Relaxed point defects in B7AsP6 (P3m1)

Each is one defect in a periodic cell, named by the atoms that it adds and removes. Nearby atoms may have rearranged, and its site needn't be the most stable one. Unless it was free, the lattice is the bulk crystal's, which may come from another functional.

One interstitial H atom (As18B126HP108, charge +1), loosely relaxed in r2SCAN:
253
Lattice="9.6495 0 0 4.8248 8.3568 0 0 0 37.36" pbc="T T T"
As 3.217 1.851 2.078
As 6.429 1.857 2.075
As 9.648 1.857 2.087
As 4.812 4.634 2.079
As 8.023 4.643 2.067
As 11.254 4.646 2.078
As 6.425 7.412 2.069
As 9.649 7.427 2.076
As 12.866 7.424 2.075
B 1.61 0.912 2.809
B 4.829 0.926 2.821
B 8.043 0.929 2.809
B 3.204 3.707 2.821
B 6.424 3.713 2.822
B 9.636 3.726 2.806
B 4.82 6.49 2.822
B 8.04 6.499 2.811
B 11.259 6.505 2.821
As 1.692 0.804 4.872
As 4.857 0.924 4.892
As 8.061 0.939 4.866
As 3.186 3.696 4.89
As 6.399 3.712 4.894
As 9.585 3.854 4.866
As 4.809 6.472 4.894
As 8.053 6.502 4.883
As 11.273 6.53 4.891
H 10.629 2.449 5.307
B 3.237 1.826 5.654
B 9.65 1.842 5.707
B 6.463 1.859 5.658
B 4.787 4.62 5.661
B 7.972 4.651 5.688
B 11.243 4.676 5.654
B 6.414 7.359 5.686
B 9.655 7.429 5.658
B 12.884 7.45 5.658
P 3.215 1.845 7.62
P 6.434 1.852 7.621
P 4.811 4.633 7.622
P 8.026 4.641 7.639
P 11.249 4.645 7.619
P 6.428 7.41 7.638
P 9.647 7.424 7.621
P 12.864 7.427 7.621
P 9.648 1.851 7.654
B 1.613 0.919 8.283
B 4.827 0.925 8.279
B 8.037 0.924 8.286
B 3.21 3.709 8.276
B 6.425 3.71 8.284
B 9.646 3.718 8.282
B 4.819 6.493 8.285
B 8.043 6.499 8.288
B 11.257 6.501 8.279
P 1.609 0.922 10.268
P 4.825 0.925 10.264
P 8.039 0.925 10.269
P 3.211 3.709 10.263
P 6.427 3.71 10.267
P 9.646 3.714 10.268
P 4.82 6.494 10.267
P 8.041 6.497 10.269
P 11.256 6.498 10.264
B 3.213 1.85 10.921
B 6.428 1.852 10.924
B 9.646 1.851 10.921
B 4.817 4.635 10.922
B 8.033 4.637 10.923
B 11.252 4.638 10.921
B 6.428 7.419 10.923
B 9.646 7.424 10.923
B 12.861 7.422 10.924
P 3.213 1.852 12.906
P 6.43 1.853 12.908
P 9.647 1.853 12.906
P 4.82 4.638 12.906
P 8.037 4.638 12.907
P 11.254 4.639 12.906
P 6.429 7.424 12.907
P 9.647 7.425 12.907
P 12.863 7.424 12.908
B 1.608 0.927 13.565
B 4.825 0.927 13.565
B 8.042 0.927 13.565
B 3.216 3.712 13.565
B 6.432 3.713 13.565
B 9.649 3.712 13.565
B 4.824 6.498 13.565
B 8.041 6.498 13.564
B 11.258 6.498 13.565
P 1.607 0.926 15.55
P 4.824 0.926 15.55
P 8.04 0.926 15.55
P 3.215 3.711 15.549
P 6.432 3.711 15.549
P 9.648 3.711 15.549
P 4.824 6.497 15.549
P 8.04 6.497 15.549
P 11.257 6.497 15.55
B 3.212 1.851 16.209
B 6.429 1.851 16.209
B 9.646 1.852 16.208
B 4.82 4.637 16.208
B 8.037 4.637 16.208
B 11.254 4.637 16.209
B 6.429 7.423 16.208
B 9.645 7.423 16.208
B 12.862 7.423 16.208
P 3.214 1.853 18.193
P 6.43 1.853 18.193
P 9.647 1.853 18.193
P 4.822 4.638 18.192
P 8.038 4.638 18.193
P 11.255 4.638 18.193
P 6.43 7.424 18.193
P 9.647 7.424 18.192
P 12.863 7.424 18.193
B 1.608 0.927 18.852
B 4.825 0.927 18.852
B 8.041 0.927 18.852
B 3.217 3.712 18.852
B 6.433 3.712 18.852
B 9.649 3.712 18.851
B 4.825 6.498 18.852
B 8.042 6.498 18.851
B 11.258 6.498 18.852
P 1.607 0.926 20.836
P 4.823 0.926 20.836
P 8.04 0.926 20.835
P 3.215 3.711 20.836
P 6.432 3.712 20.835
P 9.648 3.712 20.835
P 4.823 6.497 20.836
P 8.04 6.497 20.835
P 11.257 6.497 20.835
B 3.212 1.852 21.495
B 6.429 1.852 21.495
B 9.645 1.852 21.495
B 4.82 4.638 21.495
B 8.037 4.638 21.495
B 11.253 4.638 21.495
B 6.429 7.423 21.495
B 9.645 7.423 21.495
B 12.862 7.423 21.495
P 3.213 1.854 23.479
P 6.429 1.854 23.478
P 9.646 1.854 23.478
P 4.821 4.639 23.478
P 8.038 4.64 23.478
P 11.254 4.64 23.478
P 6.43 7.425 23.478
P 9.646 7.425 23.478
P 12.863 7.425 23.478
B 1.607 0.928 24.139
B 4.824 0.928 24.139
B 8.041 0.928 24.138
B 3.216 3.714 24.138
B 6.432 3.714 24.138
B 9.649 3.714 24.138
B 4.824 6.499 24.138
B 8.04 6.499 24.138
B 11.257 6.499 24.138
P 1.606 0.928 26.121
P 4.822 0.927 26.122
P 8.039 0.928 26.121
P 3.214 3.713 26.121
P 6.43 3.713 26.121
P 9.647 3.713 26.121
P 4.822 6.498 26.121
P 8.039 6.498 26.121
P 11.255 6.498 26.121
B 3.211 1.854 26.782
B 6.428 1.854 26.782
B 9.644 1.854 26.782
B 4.819 4.639 26.782
B 8.036 4.639 26.782
B 11.252 4.639 26.782
B 6.427 7.424 26.781
B 9.644 7.425 26.782
B 12.861 7.425 26.781
P 3.212 1.855 28.765
P 6.428 1.855 28.765
P 9.645 1.855 28.764
P 4.82 4.64 28.764
P 8.036 4.641 28.764
P 11.253 4.641 28.764
P 6.428 7.426 28.764
P 9.645 7.426 28.765
P 12.861 7.426 28.764
B 1.606 0.929 29.425
B 4.823 0.929 29.425
B 8.04 0.929 29.425
B 3.214 3.714 29.425
B 6.431 3.714 29.425
B 9.648 3.714 29.425
B 4.823 6.5 29.424
B 8.039 6.5 29.425
B 11.256 6.5 29.425
P 1.605 0.928 31.407
P 4.822 0.928 31.408
P 8.038 0.928 31.407
P 3.213 3.713 31.407
P 6.43 3.713 31.407
P 9.646 3.713 31.407
P 4.821 6.499 31.407
P 8.038 6.499 31.407
P 11.255 6.499 31.408
B 3.21 1.854 32.069
B 6.427 1.853 32.069
B 9.643 1.854 32.068
B 4.818 4.639 32.067
B 8.035 4.639 32.068
B 11.251 4.639 32.069
B 6.427 7.425 32.068
B 9.643 7.425 32.068
B 12.86 7.425 32.069
P 4.817 4.639 34.049
P 3.211 1.854 34.051
P 6.427 1.854 34.051
P 9.644 1.854 34.051
P 8.034 4.64 34.051
P 11.252 4.64 34.051
P 6.426 7.425 34.051
P 9.644 7.426 34.051
P 12.86 7.425 34.051
B 1.605 0.928 34.711
B 4.822 0.928 34.712
B 8.04 0.929 34.712
B 3.212 3.713 34.713
B 6.428 3.714 34.71
B 9.646 3.714 34.711
B 4.821 6.498 34.711
B 8.038 6.499 34.71
B 11.255 6.5 34.712
P 1.606 0.925 36.697
P 4.823 0.926 36.697
P 8.04 0.928 36.699
P 3.211 3.711 36.699
P 6.427 3.712 36.695
P 9.645 3.714 36.697
P 4.82 6.496 36.695
P 8.038 6.498 36.694
P 11.255 6.499 36.697
B 3.211 1.85 37.344
B 6.429 1.853 37.343
B 9.648 1.855 37.346
B 4.816 4.636 37.344
B 8.031 4.638 37.338
B 11.249 4.64 37.344
B 6.425 7.421 37.339
B 9.643 7.424 37.343
B 12.861 7.425 37.342

One interstitial H atom (As18B126HP108, atomic moments summing to 0.6 μB), loosely relaxed in r2SCAN:
253
Lattice="9.6495 0 0 4.8248 8.3568 0 0 0 37.36" pbc="T T T"
As 3.22 1.851 2.076
As 6.437 1.856 2.074
As 9.653 1.854 2.072
As 4.82 4.636 2.077
As 8.035 4.641 2.072
As 11.258 4.643 2.076
As 6.432 7.418 2.069
As 9.652 7.426 2.074
As 12.871 7.427 2.074
B 1.61 0.915 2.802
B 4.836 0.926 2.812
B 8.044 0.927 2.816
B 3.213 3.709 2.816
B 6.43 3.713 2.817
B 9.642 3.716 2.803
B 4.826 6.493 2.816
B 8.045 6.499 2.814
B 11.264 6.506 2.812
As 1.659 0.885 4.858
As 4.874 0.925 4.878
As 8.079 0.947 4.876
As 3.2 3.702 4.884
As 6.423 3.718 4.89
As 9.638 3.773 4.86
As 4.826 6.486 4.889
As 8.049 6.5 4.886
As 11.282 6.536 4.878
B 3.259 1.833 5.627
B 4.806 4.63 5.644
B 8.026 4.648 5.644
B 11.259 4.686 5.627
B 6.433 7.41 5.643
B 9.661 7.431 5.642
B 12.896 7.46 5.65
B 6.48 1.864 5.651
B 9.925 2.014 5.795
H 10.932 2.585 6.359
P 3.184 1.845 7.59
P 6.413 1.848 7.613
P 4.804 4.63 7.607
P 8.024 4.633 7.609
P 11.232 4.622 7.592
P 6.417 7.417 7.608
P 9.637 7.42 7.605
P 12.849 7.416 7.612
P 9.595 1.826 7.678
B 1.579 0.912 8.285
B 4.802 0.924 8.264
B 7.993 0.903 8.296
B 3.198 3.704 8.257
B 6.417 3.708 8.268
B 9.622 3.698 8.286
B 4.811 6.49 8.267
B 8.029 6.493 8.266
B 11.242 6.483 8.264
P 4.808 0.922 10.25
P 3.198 3.704 10.246
P 11.243 6.49 10.25
P 1.595 0.915 10.261
P 8.016 0.915 10.267
P 6.417 3.707 10.253
P 9.63 3.711 10.261
P 4.81 6.491 10.252
P 8.027 6.492 10.252
B 3.198 1.846 10.913
B 6.411 1.848 10.919
B 9.629 1.845 10.917
B 4.804 4.631 10.91
B 8.021 4.634 10.917
B 11.239 4.633 10.914
B 6.415 7.415 10.917
B 9.632 7.418 10.911
B 12.847 7.414 10.918
P 3.2 1.849 12.897
P 6.414 1.85 12.9
P 9.632 1.848 12.899
P 4.807 4.634 12.896
P 8.023 4.635 12.9
P 11.242 4.634 12.898
P 6.417 7.418 12.899
P 9.634 7.42 12.896
P 12.849 7.417 12.9
B 1.595 0.923 13.558
B 4.811 0.923 13.56
B 8.027 0.922 13.559
B 3.203 3.708 13.559
B 6.418 3.709 13.561
B 9.636 3.709 13.559
B 4.811 6.493 13.56
B 8.029 6.495 13.56
B 11.244 6.494 13.56
P 1.596 0.923 15.542
P 4.812 0.923 15.544
P 8.028 0.923 15.543
P 3.204 3.708 15.543
P 6.42 3.709 15.544
P 9.637 3.708 15.543
P 4.812 6.494 15.543
P 8.029 6.494 15.543
P 11.245 6.494 15.544
B 3.201 1.849 16.205
B 6.418 1.849 16.205
B 9.634 1.849 16.204
B 4.81 4.635 16.205
B 8.026 4.635 16.205
B 11.242 4.634 16.205
B 6.418 7.42 16.204
B 9.634 7.42 16.205
B 12.851 7.42 16.204
P 3.205 1.851 18.188
P 6.421 1.851 18.188
P 9.638 1.851 18.188
P 4.813 4.636 18.188
P 8.03 4.637 18.188
P 11.246 4.636 18.188
P 6.421 7.422 18.188
P 9.638 7.422 18.189
P 12.854 7.422 18.188
B 1.6 0.925 18.849
B 4.816 0.925 18.85
B 8.033 0.925 18.849
B 3.208 3.711 18.85
B 6.424 3.711 18.85
B 9.641 3.711 18.849
B 4.816 6.496 18.849
B 8.033 6.497 18.85
B 11.249 6.496 18.85
P 1.601 0.925 20.832
P 4.818 0.925 20.833
P 8.034 0.925 20.832
P 3.209 3.711 20.833
P 6.426 3.711 20.833
P 9.642 3.711 20.832
P 4.818 6.496 20.832
P 8.034 6.496 20.833
P 11.251 6.496 20.833
B 3.207 1.851 21.493
B 6.424 1.851 21.493
B 9.64 1.851 21.493
B 4.815 4.637 21.493
B 8.032 4.637 21.494
B 11.248 4.637 21.494
B 6.423 7.423 21.493
B 9.64 7.423 21.494
B 12.857 7.423 21.493
P 3.211 1.854 23.476
P 6.427 1.854 23.476
P 9.644 1.853 23.476
P 4.819 4.639 23.476
P 8.035 4.639 23.477
P 11.252 4.639 23.477
P 6.427 7.424 23.476
P 9.644 7.425 23.477
P 12.86 7.424 23.476
B 1.606 0.928 24.136
B 4.822 0.928 24.137
B 8.039 0.928 24.136
B 3.214 3.713 24.137
B 6.43 3.713 24.138
B 9.647 3.713 24.137
B 4.822 6.499 24.137
B 8.039 6.499 24.137
B 11.255 6.499 24.137
P 1.606 0.927 26.119
P 4.823 0.927 26.12
P 8.039 0.927 26.119
P 3.215 3.712 26.12
P 6.431 3.713 26.12
P 9.647 3.713 26.119
P 4.823 6.498 26.119
P 8.04 6.498 26.12
P 11.256 6.498 26.12
B 3.212 1.853 26.78
B 6.429 1.853 26.781
B 9.645 1.853 26.78
B 4.82 4.639 26.781
B 8.037 4.638 26.781
B 11.253 4.638 26.781
B 6.428 7.424 26.78
B 9.645 7.424 26.781
B 12.861 7.424 26.78
P 3.214 1.855 28.763
P 6.431 1.854 28.763
P 9.648 1.854 28.762
P 4.823 4.64 28.764
P 8.039 4.64 28.764
P 11.256 4.64 28.763
P 6.431 7.425 28.763
P 9.647 7.426 28.764
P 12.864 7.425 28.763
B 1.609 0.928 29.424
B 4.826 0.929 29.424
B 8.043 0.928 29.423
B 3.217 3.714 29.424
B 6.434 3.714 29.424
B 9.651 3.714 29.424
B 4.826 6.5 29.424
B 8.042 6.5 29.424
B 11.259 6.499 29.424
P 1.609 0.928 31.406
P 4.826 0.928 31.407
P 8.042 0.927 31.406
P 3.217 3.713 31.407
P 6.434 3.713 31.407
P 9.65 3.713 31.406
P 4.825 6.498 31.406
P 8.042 6.499 31.407
P 11.258 6.499 31.406
B 3.215 1.853 32.068
B 6.431 1.853 32.067
B 9.647 1.853 32.067
B 4.823 4.639 32.068
B 8.039 4.639 32.068
B 11.255 4.639 32.067
B 6.431 7.425 32.067
B 9.648 7.425 32.068
B 12.864 7.424 32.067
P 9.651 1.854 34.05
P 6.434 7.425 34.05
P 12.867 7.425 34.049
P 3.217 1.854 34.051
P 6.434 1.854 34.05
P 4.825 4.639 34.05
P 8.042 4.64 34.05
P 11.259 4.64 34.05
P 9.651 7.425 34.051
B 1.612 0.928 34.71
B 4.829 0.928 34.71
B 8.046 0.928 34.709
B 3.22 3.713 34.711
B 6.436 3.714 34.71
B 9.653 3.714 34.71
B 4.828 6.499 34.709
B 8.045 6.499 34.709
B 11.262 6.499 34.71
P 1.612 0.926 36.696
P 4.829 0.927 36.697
P 8.046 0.928 36.694
P 3.218 3.712 36.698
P 6.435 3.713 36.695
P 9.651 3.714 36.696
P 4.828 6.497 36.694
P 8.044 6.498 36.695
P 11.261 6.499 36.696
B 3.218 1.852 37.342
B 6.436 1.855 37.339
B 9.651 1.854 37.34
B 4.823 4.638 37.342
B 8.038 4.64 37.34
B 11.257 4.64 37.342
B 6.433 7.42 37.338
B 9.65 7.424 37.341
B 12.869 7.425 37.339
